Relaxed crystal structures

LiLa2TaO6 (R-3), relaxed in HSE06:
{"group": "R-3", "cell": {"a": 5.695, "c": 13.533}, "sites": [["La", "6c", 0, 0, 0.251], ["Ta", "3a", 0, 0, 0], ["Li", "3b", 0, 0, 0.5], ["O", "18f", 0.0724, 0.3161, 0.0821]]}

LiTa(BO3)2 (R-3), relaxed in HSE06:
{"group": "R-3", "cell": {"a": 4.781, "c": 15.151}, "sites": [["Li", "3a", 0, 0, 0], ["Ta", "3b", 0, 0, 0.5], ["B", "6c", 0, 0, 0.2441], ["O", "18f", 0.2669, -0.0362, 0.2433]]}

NaTa(BO3)2 (R-3), relaxed in HSE06:
{"group": "R-3", "cell": {"a": 4.913, "c": 16.043}, "sites": [["Na", "3a", 0, 0, 0], ["Ta", "3b", 0, 0, 0.5], ["B", "6c", 0, 0, 0.2381], ["O", "18f", 0.2428, -0.0613, 0.2383]]}

KTa(BO3)2 (R-3), relaxed in HSE06:
{"group": "R-3", "cell": {"a": 5.057, "c": 17.383}, "sites": [["K", "3a", 0, 0, 0], ["Ta", "3b", 0, 0, 0.5], ["B", "6c", 0, 0, 0.2315], ["O", "18f", 0.2063, -0.0996, 0.2326]]}

TaNS2F6 (R-3), relaxed in HSE06:
{"group": "R-3", "cell": {"a": 7.968, "c": 10.725}, "sites": [["Ta", "3a", 0, 0, 0], ["N", "3b", 0, 0, 0.5], ["S", "6c", 0, 0, 0.3617], ["F", "18f", 0.1584, -0.0576, 0.1039]]}

NaTa(BO3)2 (Cm), relaxed in HSE06:
{"group": "Cm", "cell": {"a": 9.536, "b": 7.402, "c": 3.912, "beta": 105.98}, "sites": [["Na", "2a", 0, 0, 0], ["Ta", "2a", 0.3025, 0, 0.7209], ["B", "4b", 0.0856, 0.3345, 0.6764], ["O", "2a", 0.2949, 0, 0.1872], ["O", "2a", 0.6503, 0, 0.6573], ["O", "4b", 0.1489, 0.185, 0.5857], ["O", "4b", 0.4615, 0.1826, 0.7818]]}

NaTa(BO3)2 (P-3), relaxed in HSE06:
{"group": "P-3", "cell": {"a": 5.052, "c": 6.165}, "sites": [["Ta", "1a", 0, 0, 0], ["Na", "1b", 0, 0, 0.5], ["B", "2d", "1/3", "2/3", 0.1902], ["O", "6g", 0.212, 0.3567, 0.1924]]}
